Relaxed crystal structures

La3HgO2 (C2/m), relaxed in r2SCAN:
{"group": "C2/m", "cell": {"a": 17.282, "b": 5.818, "c": 7.366, "beta": 116.63}, "sites": [["La", "4i", 0.2806, 0, 0.1839], ["La", "4i", 0.3678, 0, 0.7983], ["La", "4i", 0.0529, 0, 0.802], ["Hg", "4i", 0.1614, 0, 0.4756], ["O", "8j", 0.3383, 0.2453, 0.0138]]}
